Relaxed structures: C2/m CuAl(10-1) on F-43m ZnS(110)

3 cells of CuAl(10-1) on 6 of ZnS(110), with [111] along [001]; the film is strained by +4.1% and −1.6% in the plane and −0.5% along its normal. The learned potential PET-MAD placed the film on the substrate, for up to three pairs of terminations. DFT then relaxed up to 6 Å on each side of the interface, with the rest of the substrate held and the rest of the film rigid, and the same atoms of each slab alone.

The strained slab of C2/m CuAl(10-1) alone (60 Al and 60 Cu atoms), relaxed in r2SCAN+rVV10:
120
Lattice="0 10.7409 0 -11.3925 -5.3705 0 0 0 25.92" pbc="T T F"
Al -5.243 -1.984 6.507
Al -9.455 -0.395 6.539
Al -2.673 7.938 6.522
Al -8.115 -2.757 6.924
Al -0.656 4.442 6.97
Al -4.513 6.102 7.012
Cu -5.489 3.824 7.35
Cu -1.664 2.084 7.353
Cu -9.257 5.68 7.362
Al -2.699 -0.281 7.634
Al -6.489 1.501 7.808
Al -10.692 -3.163 7.875
Al -10.259 3.329 7.862
Al -3.135 3.946 7.995
Al -6.941 5.718 8.024
Cu -0.281 0.024 8.225
Cu -4.079 1.761 8.213
Cu -7.875 3.544 8.225
Cu -8.877 1.238 8.338
Cu -2.242 6.145 8.332
Cu -5.078 -0.496 8.425
Cu -1.251 8.464 8.402
Cu -6.104 -2.863 8.634
Cu -9.907 -1.102 8.829
Al -7.475 -0.772 9.095
Al -11.272 1.01 9.055
Al -3.682 8.162 9.154
Cu -8.495 -3.168 9.457
Cu -0.928 4.001 9.464
Cu -4.679 5.775 9.49
Al -1.814 1.647 9.699
Al -5.615 3.458 9.725
Al -9.418 5.275 9.725
Al -4.469 0.889 10.432
Al -8.296 2.669 10.417
Al -0.696 9.84 10.418
Cu -1.715 7.399 10.634
Cu -5.499 -1.5 10.682
Cu -9.288 0.337 10.699
Al -2.746 4.986 10.885
Al -6.55 6.752 10.934
Al -10.357 -2.218 10.992
Cu -7.919 -1.839 11.586
Cu -0.311 5.314 11.586
Cu -4.115 7.108 11.597
Al -3.185 -1.458 11.722
Al -6.99 0.336 11.72
Al -10.807 2.131 11.719
Cu -8.89 -4.131 11.78
Cu -1.318 3.04 11.764
Cu -5.093 4.823 11.774
Cu -2.295 0.728 11.919
Cu -6.092 2.518 11.929
Cu -9.892 4.306 11.918
Al -11.273 -4.341 12.54
Al -3.678 2.819 12.54
Al -7.476 4.609 12.54
Cu -4.7 0.401 12.847
Cu -8.497 2.191 12.847
Cu -0.902 9.352 12.847
Al -5.69 -1.985 13.051
Al -9.487 -0.195 13.051
Al -1.892 6.966 13.051
Al -8.322 -2.722 13.824
Al -0.727 4.438 13.824
Al -4.524 6.229 13.824
Cu -1.721 2.052 14.027
Cu -5.518 3.842 14.027
Cu -9.316 5.632 14.027
Al -2.743 -0.367 14.337
Al -6.54 1.423 14.337
Al -10.338 3.213 14.337
Cu -0.325 -0.059 14.896
Cu -4.122 1.732 14.896
Cu -7.92 3.522 14.896
Cu -5.128 -0.587 15.084
Cu -8.926 1.203 15.084
Cu -1.331 8.364 15.084
Al -10.825 -3.258 15.196
Al -3.23 3.903 15.196
Al -7.027 5.693 15.196
Cu -6.102 -2.854 15.316
Cu -9.9 -1.063 15.316
Cu -2.305 6.097 15.316
Al -7.464 -0.704 15.954
Al -11.262 1.086 15.954
Al -3.667 8.247 15.954
Cu -8.526 -3.222 16.131
Cu -0.931 3.938 16.131
Cu -4.729 5.729 16.131
Al -1.949 1.552 16.422
Al -5.746 3.342 16.422
Al -9.544 5.132 16.422
Al -4.617 0.759 17.063
Al -8.415 2.549 17.063
Al -0.82 9.71 17.063
Cu -5.538 -1.518 17.559
Cu -9.336 0.273 17.559
Cu -1.741 7.433 17.559
Al -10.339 -2.087 17.801
Al -2.744 5.073 17.801
Al -6.541 6.864 17.801
Cu -7.954 -1.865 18.115
Cu -0.359 5.296 18.115
Cu -4.156 7.086 18.115
Cu -8.948 -4.165 18.381
Cu -1.353 2.995 18.381
Cu -5.151 4.785 18.381
Al -3.298 -1.511 18.721
Al -7.095 0.279 18.721
Cu -2.35 0.709 18.65
Al -10.893 2.069 18.721
Cu -6.148 2.499 18.65
Cu -9.945 4.289 18.65
Al -11.336 -4.397 18.886
Al -3.741 2.763 18.886
Al -7.538 4.553 18.886
Cu -4.732 0.463 19.387
Cu -8.529 2.253 19.387
Cu -0.934 9.414 19.387

The interface (60 Al, 60 Cu, 60 S and 60 Zn atoms), relaxed in r2SCAN+rVV10:
240
Lattice="0 10.7409 0 -11.3925 -5.3705 0 0 0 44.8" pbc="T T F"
S -7.597 -1.25 6.71
S -3.799 -1.25 6.71
S -7.597 4.121 6.71
S -3.799 4.121 6.71
S -0.002 4.121 6.71
S -0.002 9.491 6.71
Zn -9.497 -2.303 7.275
Zn -5.699 -2.303 7.275
Zn -9.497 3.067 7.275
Zn -5.699 3.068 7.275
Zn -1.902 3.068 7.275
Zn -1.902 8.438 7.275
Zn -11.391 -0.004 8.65
Zn -7.593 -0.004 8.65
Zn -3.796 -0.004 8.65
Zn -11.391 5.366 8.65
Zn -7.593 5.366 8.65
Zn -3.796 5.366 8.65
S -9.493 -4.027 8.752
S -9.493 1.343 8.752
S -5.695 1.343 8.752
S -1.898 1.343 8.752
S -5.695 6.714 8.752
S -1.898 6.714 8.752
S -11.391 -1.324 10.609
S -7.594 -1.324 10.609
S -3.796 -1.323 10.609
S -11.391 4.047 10.609
S -7.594 4.047 10.609
S -3.796 4.047 10.609
Zn -9.493 -2.675 10.658
Zn -5.695 -2.675 10.658
Zn -9.493 2.696 10.658
Zn -5.695 2.696 10.658
Zn -1.898 2.696 10.658
Zn -1.898 8.066 10.658
S -9.494 -4.028 12.529
Zn -7.595 0 12.529
Zn -3.797 0 12.529
Zn 0 0 12.529
S -9.494 1.343 12.529
S -5.696 1.343 12.529
S -1.899 1.343 12.529
Zn -7.595 5.371 12.529
Zn -3.797 5.371 12.529
Zn 0 5.37 12.529
S -5.696 6.713 12.529
S -1.899 6.713 12.529
Zn -9.494 -2.685 14.428
Zn -5.696 -2.685 14.428
S -7.595 -1.343 14.428
S -3.797 -1.343 14.428
Zn -9.494 2.685 14.428
Zn -5.696 2.685 14.428
Zn -1.899 2.685 14.428
S -7.595 4.028 14.428
S -3.797 4.028 14.428
S 0 4.028 14.428
Zn -1.899 8.056 14.428
S 0 9.398 14.428
S -9.494 -4.028 16.326
Zn -7.595 0 16.326
Zn -3.797 0 16.326
Zn 0 0 16.326
S -9.494 1.343 16.326
S -5.696 1.343 16.326
S -1.899 1.343 16.326
Zn -7.595 5.371 16.326
Zn -3.797 5.371 16.326
Zn 0 5.37 16.326
S -5.696 6.713 16.326
S -1.899 6.713 16.326
Zn -9.494 -2.685 18.225
Zn -5.696 -2.685 18.225
S -7.595 -1.343 18.225
S -3.797 -1.343 18.225
Zn -9.494 2.685 18.225
Zn -5.696 2.685 18.225
Zn -1.899 2.685 18.225
S -7.595 4.028 18.225
S -3.797 4.028 18.225
S 0 4.028 18.225
Zn -1.899 8.056 18.225
S 0 9.398 18.225
S -9.47 -4.12 20.023
S -1.935 1.264 20.041
Zn -11.391 0.033 20.114
Zn -7.589 0.04 20.079
Zn -3.851 -0.028 20.142
S -9.496 1.368 20.13
S -5.693 1.379 20.121
S -5.684 6.677 20.142
Zn -0.013 10.72 20.145
Zn -7.57 5.319 20.159
Zn -3.744 5.373 20.161
S -1.885 6.762 20.181
S -0.005 3.774 21.792
Zn -9.397 -2.787 21.874
S -7.626 -1.32 21.936
Zn -5.715 -2.651 21.969
Zn -1.965 2.513 21.957
Zn -9.6 2.774 21.982
Zn -5.627 2.769 21.979
Zn -1.956 8.21 22.02
S -3.908 -1.272 22.094
S -7.586 4.016 22.099
S -3.685 4.052 22.114
S -0.043 9.497 22.112
S -9.419 -4.159 23.72
Zn -7.857 0.197 23.745
S -2.122 1.015 23.731
S -9.934 1.275 23.753
Zn -11.138 -0.922 23.896
S -5.894 1.486 23.854
S -5.403 6.881 24.04
S -2.02 7.047 24.087
Zn -0.047 -0.005 24.229
Zn -7.536 5.15 24.172
Zn -2.939 4.647 24.277
Zn -4.259 -0.195 24.385
Al -3.769 8.058 25.308
Al -0.133 6.463 25.459
Al -7.653 -1.226 25.629
Cu -5.044 5.145 25.553
Cu -8.741 -3.519 25.799
Al -5.952 2.831 25.805
Cu -1.081 3.912 25.794
Al -2.091 1.417 25.975
Al -9.682 4.84 26.345
Al -6.34 7.288 26.337
Cu -3.56 3.376 26.523
Al -10.168 -1.577 26.553
Cu -7.294 5.043 26.601
Cu -11.118 -3.773 26.71
Cu -0.661 10.028 26.7
Cu -5.378 -1.231 26.76
Cu -4.406 1.091 26.862
Cu -8.242 2.811 26.871
Al -2.687 5.528 26.896
Cu -9.233 0.537 27.095
Cu -1.69 7.755 27.085
Al -2.993 -0.865 27.49
Al -6.816 0.812 27.503
Al -10.644 2.623 27.591
Cu -4.125 7.407 27.72
Cu -0.317 5.591 27.791
Cu -7.897 -1.553 27.968
Al -5.163 5.063 28.032
Al -8.873 -3.888 28.14
Al -1.194 3.218 28.096
Al -3.887 2.541 28.828
Al -0.105 0.669 28.861
Al -7.709 4.277 28.861
Cu -4.886 0.04 29.033
Cu -8.669 1.877 29.126
Cu -1.079 9.101 29.095
Al -5.914 -2.363 29.282
Al -9.755 -0.564 29.386
Al -2.135 6.644 29.431
Cu -7.296 -0.233 30.03
Cu -11.11 1.543 29.964
Cu -3.508 8.703 29.967
Al -2.61 0.162 30.123
Al -6.359 1.938 30.083
Al -10.173 3.727 30.14
Cu -4.512 6.429 30.118
Cu -8.276 -2.538 30.174
Cu -0.713 4.642 30.176
Cu -1.694 2.346 30.297
Cu -5.476 4.127 30.29
Cu -9.287 5.907 30.337
Al -10.667 -2.739 30.952
Al -3.072 4.421 30.952
Al -6.869 6.212 30.952
Cu -0.295 0.213 31.26
Cu -4.093 2.003 31.26
Cu -7.89 3.794 31.26
Al -5.083 -0.383 31.464
Al -8.881 1.407 31.464
Al -1.286 8.568 31.464
Al -7.715 -1.12 32.236
Al -0.12 6.041 32.236
Al -3.917 7.831 32.236
Cu -8.709 -3.507 32.44
Cu -1.114 3.654 32.44
Cu -4.911 5.444 32.44
Al -2.136 1.235 32.749
Al -5.933 3.025 32.749
Al -9.731 4.815 32.749
Cu -11.111 -3.821 33.33
Cu -3.516 3.34 33.33
Cu -7.314 5.13 33.33
Cu -4.518 1.03 33.488
Cu -8.316 2.82 33.488
Cu -0.721 9.981 33.488
Al -10.211 -1.654 33.614
Al -2.616 5.507 33.614
Al -6.413 7.297 33.614
Cu -5.498 -1.268 33.68
Cu -9.296 0.522 33.68
Cu -1.701 7.683 33.68
Al -3.071 -0.915 34.355
Al -6.869 0.875 34.355
Al -10.666 2.665 34.355
Cu -7.889 -1.556 34.618
Cu -0.294 5.605 34.618
Cu -4.091 7.395 34.618
Al -8.93 -3.993 34.831
Al -1.335 3.168 34.831
Al -5.133 4.958 34.831
Al -0.209 0.587 35.517
Al -4.007 2.378 35.517
Al -7.804 4.168 35.517
Cu -4.933 0.075 35.757
Cu -8.73 1.865 35.757
Cu -1.135 9.026 35.757
Al -5.942 -2.309 36.229
Al -9.739 -0.519 36.229
Al -2.144 6.642 36.229
Cu -8.344 -2.592 36.826
Cu -7.354 -0.273 36.81
Cu -11.151 1.517 36.81
Cu -0.749 4.568 36.826
Cu -4.546 6.359 36.826
Cu -3.556 8.677 36.81
Cu -1.74 2.298 37.056
Cu -5.537 4.088 37.056
Cu -9.335 5.879 37.056
Al -2.671 0.102 37.212
Al -6.468 1.892 37.212
Al -10.266 3.683 37.212
Al -10.732 -2.829 37.376
Al -3.137 4.331 37.376
Al -6.934 6.122 37.376
Cu -0.334 0.192 37.873
Cu -4.132 1.982 37.873
Cu -7.929 3.772 37.873
Al -5.162 -0.362 38.151
Al -8.959 1.428 38.151
Al -1.364 8.589 38.151

The strained slab of C2/m CuAl(10-1) alone (60 Al and 60 Cu atoms), relaxed in r2SCAN+rVV10:
120
Lattice="0 10.7409 0 -11.3925 -5.3705 0 0 0 25.92" pbc="T T F"
Al -7.618 -1.103 6.602
Al -0.025 6.059 6.603
Al -3.823 7.85 6.603
Cu -8.666 -3.462 6.894
Cu -1.072 3.7 6.895
Cu -4.87 5.489 6.894
Al -2.058 1.357 7.34
Al -5.856 3.146 7.339
Al -9.653 4.936 7.339
Al -10.119 -1.574 7.483
Al -2.525 5.587 7.486
Al -6.322 7.376 7.491
Cu -11.054 -3.769 7.73
Cu -3.46 3.391 7.73
Cu -7.258 5.181 7.729
Cu -4.449 1.112 7.925
Cu -8.247 2.902 7.925
Cu -0.652 10.063 7.925
Cu -5.443 -1.215 7.981
Cu -9.241 0.574 7.983
Cu -1.646 7.735 7.983
Al -3.053 -0.96 8.543
Al -6.851 0.83 8.542
Al -10.649 2.62 8.543
Cu -7.876 -1.548 9.025
Cu -0.281 5.613 9.026
Cu -4.078 7.403 9.026
Al -8.787 -3.874 9.252
Al -1.191 3.286 9.252
Al -4.989 5.076 9.252
Al -0.069 0.719 9.952
Al -3.866 2.509 9.952
Al -7.664 4.299 9.952
Cu -4.905 0.079 10.155
Cu -8.702 1.869 10.155
Cu -1.107 9.03 10.155
Al -5.929 -2.338 10.415
Al -9.727 -0.548 10.415
Al -2.132 6.613 10.415
Cu -7.305 -0.225 11.122
Cu -11.102 1.565 11.122
Cu -3.508 8.726 11.122
Al -2.587 0.164 11.176
Al -6.384 1.954 11.176
Al -10.181 3.744 11.176
Cu -8.292 -2.508 11.299
Cu -0.696 4.652 11.299
Cu -4.494 6.443 11.299
Cu -1.688 2.338 11.455
Cu -5.486 4.128 11.455
Cu -9.283 5.919 11.455
Al -10.666 -2.725 12.063
Al -3.071 4.435 12.063
Al -6.869 6.225 12.063
Cu -0.295 0.227 12.37
Cu -4.093 2.017 12.37
Cu -7.89 3.807 12.37
Al -5.083 -0.37 12.574
Al -8.88 1.421 12.574
Al -1.285 8.581 12.574
Al -7.715 -1.107 13.347
Al -0.12 6.054 13.347
Al -3.917 7.844 13.347
Cu -8.708 -3.493 13.55
Cu -1.113 3.667 13.55
Cu -4.911 5.458 13.55
Al -2.135 1.248 13.86
Al -5.933 3.039 13.86
Al -9.73 4.829 13.86
Cu -11.111 -3.807 14.44
Cu -3.516 3.354 14.44
Cu -7.314 5.144 14.44
Cu -4.518 1.044 14.599
Cu -8.316 2.834 14.599
Cu -0.72 9.994 14.599
Al -10.21 -1.64 14.725
Al -2.615 5.52 14.725
Al -6.413 7.311 14.725
Cu -5.498 -1.254 14.79
Cu -9.296 0.536 14.79
Cu -1.701 7.697 14.79
Al -3.071 -0.902 15.465
Al -6.869 0.889 15.465
Al -10.666 2.679 15.465
Cu -7.889 -1.542 15.728
Cu -0.294 5.619 15.728
Cu -4.091 7.409 15.728
Al -8.93 -3.979 15.942
Al -1.335 3.182 15.942
Al -5.132 4.972 15.942
Al -0.209 0.601 16.628
Al -4.006 2.391 16.628
Al -7.804 4.181 16.628
Cu -4.933 0.089 16.867
Cu -8.73 1.879 16.867
Cu -1.135 9.04 16.867
Al -5.941 -2.295 17.34
Al -9.739 -0.505 17.34
Al -2.144 6.656 17.34
Cu -8.344 -2.579 17.937
Cu -7.353 -0.26 17.92
Cu -11.151 1.53 17.92
Cu -0.748 4.582 17.937
Cu -4.546 6.372 17.937
Cu -3.556 8.691 17.92
Cu -1.739 2.312 18.166
Cu -5.537 4.102 18.166
Cu -9.334 5.892 18.166
Al -2.67 0.116 18.323
Al -6.468 1.906 18.323
Al -10.265 3.696 18.323
Al -10.731 -2.816 18.486
Al -3.136 4.345 18.486
Al -6.934 6.135 18.486
Cu -0.334 0.205 18.984
Cu -4.131 1.995 18.984
Cu -7.929 3.785 18.984
Al -5.162 -0.348 19.262
Al -8.959 1.442 19.262
Al -1.364 8.602 19.262

The interface (60 Al, 60 Cu, 60 S and 60 Zn atoms), relaxed in r2SCAN+rVV10:
240
Lattice="0 10.7409 0 -11.3925 -5.3705 0 0 0 44.8" pbc="T T F"
S -7.597 -1.25 6.577
S -3.799 -1.25 6.577
S -7.597 4.121 6.577
S -3.799 4.121 6.577
S -0.002 4.121 6.577
S -0.002 9.491 6.577
Zn -9.497 -2.303 7.142
Zn -5.699 -2.303 7.142
Zn -9.497 3.067 7.142
Zn -5.699 3.068 7.142
Zn -1.902 3.068 7.142
Zn -1.902 8.438 7.142
Zn -11.391 -0.004 8.517
Zn -7.593 -0.004 8.517
Zn -3.796 -0.004 8.517
Zn -11.391 5.366 8.517
Zn -7.593 5.366 8.517
Zn -3.796 5.366 8.517
S -9.493 -4.027 8.619
S -9.493 1.343 8.619
S -5.695 1.343 8.619
S -1.898 1.343 8.619
S -5.695 6.714 8.619
S -1.898 6.714 8.619
Zn -9.493 -2.675 10.525
Zn -5.695 -2.675 10.525
S -11.391 -1.324 10.476
S -7.594 -1.324 10.476
S -3.796 -1.323 10.476
Zn -9.493 2.696 10.525
Zn -5.695 2.696 10.525
Zn -1.898 2.696 10.525
S -11.391 4.047 10.476
S -7.594 4.047 10.476
S -3.796 4.047 10.476
Zn -1.898 8.066 10.525
S -9.494 -4.028 12.396
Zn -7.595 0 12.396
Zn -3.797 0 12.396
Zn 0 0 12.396
S -9.494 1.343 12.396
S -5.696 1.343 12.396
S -1.899 1.343 12.396
Zn -7.595 5.371 12.396
Zn -3.797 5.371 12.396
Zn 0 5.37 12.396
S -5.696 6.713 12.396
S -1.899 6.713 12.396
Zn -9.494 -2.685 14.294
Zn -5.696 -2.685 14.294
S -7.595 -1.343 14.294
S -3.797 -1.343 14.294
Zn -9.494 2.685 14.294
Zn -5.696 2.685 14.294
Zn -1.899 2.685 14.294
S -7.595 4.028 14.294
S -3.797 4.028 14.294
S 0 4.028 14.294
Zn -1.899 8.056 14.294
S 0 9.398 14.294
S -9.494 -4.028 16.193
Zn -7.595 0 16.193
Zn -3.797 0 16.193
Zn 0 0 16.193
S -9.494 1.343 16.193
S -5.696 1.343 16.193
S -1.899 1.343 16.193
Zn -7.595 5.371 16.193
Zn -3.797 5.371 16.193
Zn 0 5.37 16.193
S -5.696 6.713 16.193
S -1.899 6.713 16.193
Zn -9.494 -2.685 18.092
Zn -5.696 -2.685 18.092
S -7.595 -1.343 18.092
S -3.797 -1.343 18.092
Zn -9.494 2.685 18.092
Zn -5.696 2.685 18.092
Zn -1.899 2.685 18.092
S -7.595 4.028 18.092
S -3.797 4.028 18.092
S 0 4.028 18.092
Zn -1.899 8.056 18.092
S 0 9.398 18.092
S -9.529 -4.067 19.92
S -5.676 1.28 19.924
S -1.885 1.279 19.938
Zn -3.787 5.434 19.926
Zn -7.61 -0.004 19.97
S -9.491 1.351 20.02
Zn -7.63 5.362 20.005
Zn -0.013 5.405 19.978
S -5.718 6.709 19.987
S -1.908 6.765 20.035
Zn -3.777 -0.065 20.06
Zn -11.39 5.288 20.055
Zn -5.704 2.741 21.692
Zn -1.84 2.753 21.692
Zn -9.588 -2.662 21.756
S -7.607 -1.442 21.835
S -3.777 4.012 21.754
S -7.637 3.955 21.854
S -0.003 4.106 21.885
Zn -5.641 8.041 21.877
Zn -9.556 2.604 22.01
Zn -1.912 8.004 22.04
S -0.032 9.339 21.988
S -3.799 -1.335 22.053
S -9.517 -4.217 23.409
Zn -7.772 0.179 23.367
S -5.857 1.38 23.536
S -1.944 1.353 23.552
Zn -3.512 5.234 23.643
S -5.62 6.602 23.735
Zn -7.579 5.198 23.81
Zn -4.043 -0.036 24.028
S -9.566 1.31 23.999
S -1.788 6.696 23.984
Zn -0.09 10.667 23.957
Zn -0.002 5.075 24.145
Cu -1.312 3.103 25.178
Cu -5.114 4.825 25.364
Cu -8.86 -3.869 25.496
Al -6.086 2.509 25.58
Al -2.27 0.843 25.852
Al -10.435 -1.982 26.017
Al -6.424 6.917 25.983
Al -9.83 4.426 26.073
Cu -3.711 2.911 26.23
Cu -7.429 4.637 26.208
Al -2.753 5.058 26.24
Cu -11.244 -4.239 26.326
Cu -8.478 2.358 26.3
Cu -1.846 7.283 26.35
Cu -0.827 9.589 26.325
Cu -4.603 0.563 26.405
Cu -9.466 0.114 26.578
Cu -5.657 -1.667 26.652
Al -3.259 -1.503 26.949
Al -7.042 0.365 27.081
Al -10.891 2.127 27.14
Cu -8.087 -2.022 27.163
Cu -0.482 5.193 27.33
Cu -4.264 6.926 27.322
Al -1.422 2.845 27.613
Al -5.266 4.622 27.709
Al -8.95 6.393 27.76
Al -0.251 0.203 28.449
Al -4.08 2.066 28.407
Al -7.873 3.783 28.401
Cu -8.876 1.427 28.627
Cu -1.311 8.573 28.569
Cu -5.06 -0.327 28.658
Al -6.117 -2.822 28.832
Al -9.934 -1.047 28.775
Al -2.31 6.174 28.804
Cu -7.5 -0.719 29.491
Cu -3.7 8.255 29.537
Al -2.764 -0.296 29.597
Cu -11.291 1.095 29.574
Cu -8.47 -2.963 29.7
Al -6.582 1.479 29.674
Al -10.385 3.271 29.674
Cu -0.88 4.193 29.689
Cu -4.667 5.987 29.714
Cu -1.866 1.893 29.849
Cu -5.665 3.66 29.899
Cu -9.462 5.448 29.929
Al -10.838 -3.17 30.473
Al -3.241 3.998 30.484
Al -7.042 5.767 30.476
Cu -4.276 1.557 30.802
Cu -8.073 3.347 30.802
Cu -0.478 10.507 30.802
Al -5.266 -0.83 31.006
Al -9.063 0.96 31.006
Al -1.468 8.121 31.006
Al -7.898 -1.567 31.779
Al -0.303 5.594 31.779
Al -4.1 7.384 31.779
Cu -8.892 -3.954 31.983
Cu -1.297 3.207 31.983
Cu -5.094 4.997 31.983
Al -2.319 0.788 32.292
Al -6.116 2.578 32.292
Al -9.914 4.368 32.292
Cu -11.289 -4.271 32.956
Cu -3.694 2.89 32.956
Cu -7.492 4.68 32.956
Al -10.394 -2.1 33.092
Cu -4.693 0.586 33.055
Cu -8.49 2.376 33.055
Al -2.799 5.061 33.092
Al -6.596 6.851 33.092
Cu -0.895 9.537 33.055
Cu -5.678 -1.71 33.248
Cu -9.476 0.08 33.248
Cu -1.881 7.24 33.248
Al -3.237 -1.343 33.871
Al -7.035 0.447 33.871
Al -10.832 2.237 33.871
Cu -8.104 -2.09 34.115
Cu -0.509 5.071 34.115
Cu -4.306 6.861 34.115
Al -1.511 2.718 34.405
Al -5.308 4.508 34.405
Al -9.106 6.298 34.405
Al -0.399 0.15 35.115
Al -4.197 1.941 35.115
Al -7.995 3.731 35.115
Cu -5.106 -0.385 35.373
Cu -8.903 1.405 35.373
Cu -1.308 8.566 35.373
Al -6.15 -2.803 35.718
Al -9.947 -1.013 35.718
Al -2.352 6.147 35.718
Cu -7.518 -0.696 36.079
Cu -11.316 1.095 36.079
Cu -3.721 8.255 36.079
Cu -8.536 -3.043 36.454
Cu -0.941 4.118 36.454
Cu -4.738 5.908 36.454
Cu -1.941 1.822 36.615
Cu -5.738 3.613 36.615
Cu -9.536 5.403 36.615
Al -2.893 -0.374 36.819
Al -6.691 1.416 36.819
Al -10.489 3.207 36.819
Al -10.922 -3.284 37.043
Al -3.327 3.876 37.043
Al -7.125 5.666 37.043
Cu -4.352 1.495 37.461
Cu -8.15 3.285 37.461
Cu -0.555 10.446 37.461
Al -5.434 -0.836 37.86
Al -9.232 0.954 37.86
Al -1.637 8.115 37.86
Al -8.115 -1.483 38.304
Al -0.52 5.677 38.304
Al -4.318 7.468 38.304

The strained slab of C2/m CuAl(10-1) alone (60 Al and 60 Cu atoms), relaxed in r2SCAN+rVV10:
120
Lattice="0 10.7409 0 -11.3925 -5.3705 0 0 0 25.92" pbc="T T F"
Cu -8.874 -4.034 6.533
Cu -1.278 3.126 6.533
Cu -5.076 4.916 6.533
Al -2.278 0.816 6.936
Al -6.076 2.606 6.936
Al -9.873 4.396 6.935
Cu -11.264 -4.298 7.246
Al -10.321 -2.101 7.214
Cu -3.669 2.864 7.248
Cu -7.467 4.654 7.247
Al -2.726 5.06 7.212
Al -6.523 6.85 7.213
Cu -4.665 0.599 7.488
Cu -8.462 2.389 7.488
Cu -0.867 9.55 7.489
Cu -5.66 -1.717 7.774
Cu -9.458 0.073 7.774
Cu -1.863 7.234 7.774
Al -3.27 -1.477 8.096
Al -7.067 0.313 8.097
Al -10.865 2.103 8.096
Cu -8.07 -2.058 8.326
Cu -0.474 5.103 8.326
Cu -4.272 6.893 8.326
Al -1.397 2.803 8.827
Al -5.189 4.591 8.827
Al -8.986 6.38 8.827
Al -0.267 0.24 9.485
Al -4.065 2.028 9.485
Al -7.861 3.818 9.485
Cu -5.082 -0.351 9.743
Cu -8.879 1.44 9.743
Cu -1.284 8.6 9.743
Al -6.141 -2.871 9.936
Al -9.939 -1.08 9.937
Al -2.344 6.08 9.936
Cu -7.511 -0.733 10.589
Cu -11.309 1.058 10.589
Cu -3.714 8.218 10.589
Al -2.784 -0.322 10.697
Al -6.582 1.467 10.697
Al -10.379 3.258 10.696
Cu -8.484 -2.988 10.816
Cu -0.888 4.173 10.817
Cu -4.686 5.963 10.817
Cu -1.891 1.854 11.002
Cu -5.689 3.645 11.002
Cu -9.486 5.435 11.002
Al -10.862 -3.203 11.564
Al -3.267 3.957 11.563
Al -7.065 5.747 11.563
Cu -4.3 1.524 11.888
Cu -8.098 3.315 11.888
Cu -0.503 10.475 11.888
Al -5.29 -0.862 12.092
Al -9.088 0.928 12.092
Al -1.493 8.089 12.092
Al -7.922 -1.599 12.864
Al -0.327 5.562 12.864
Al -4.125 7.352 12.864
Cu -8.916 -3.986 13.068
Cu -1.321 3.175 13.068
Cu -5.119 4.965 13.068
Al -2.343 0.756 13.377
Al -6.141 2.546 13.377
Al -9.938 4.336 13.377
Cu -11.314 -4.303 14.041
Cu -3.719 2.858 14.041
Cu -7.516 4.648 14.041
Cu -4.718 0.554 14.141
Cu -8.515 2.344 14.141
Cu -0.92 9.505 14.141
Al -10.418 -2.132 14.178
Al -2.824 5.029 14.178
Al -6.621 6.819 14.178
Cu -5.703 -1.743 14.333
Cu -9.5 0.047 14.333
Cu -1.905 7.208 14.333
Al -3.262 -1.375 14.956
Al -7.059 0.415 14.956
Al -10.857 2.205 14.956
Cu -8.128 -2.122 15.201
Cu -0.533 5.039 15.201
Cu -4.331 6.829 15.201
Al -1.535 2.686 15.491
Al -5.333 4.476 15.491
Al -9.13 6.266 15.491
Al -0.424 0.118 16.201
Al -4.222 1.908 16.201
Al -8.019 3.698 16.201
Cu -5.13 -0.417 16.459
Cu -8.928 1.373 16.459
Cu -1.333 8.533 16.459
Al -6.174 -2.836 16.804
Al -9.972 -1.045 16.804
Al -2.377 6.115 16.804
Cu -7.543 -0.728 17.164
Cu -11.34 1.062 17.164
Cu -3.745 8.223 17.164
Cu -8.56 -3.075 17.54
Cu -0.965 4.086 17.54
Cu -4.763 5.876 17.54
Cu -1.965 1.79 17.701
Cu -5.763 3.58 17.701
Cu -9.56 5.37 17.701
Al -2.918 -0.406 17.904
Al -6.716 1.384 17.904
Al -10.513 3.174 17.904
Al -10.947 -3.317 18.129
Al -3.352 3.844 18.129
Al -7.149 5.634 18.129
Cu -4.377 1.463 18.546
Cu -8.174 3.253 18.546
Cu -0.579 10.414 18.546
Al -5.459 -0.868 18.946
Al -9.256 0.922 18.946
Al -1.661 8.083 18.946
Al -8.14 -1.515 19.389
Al -0.545 5.645 19.389
Al -4.342 7.435 19.389
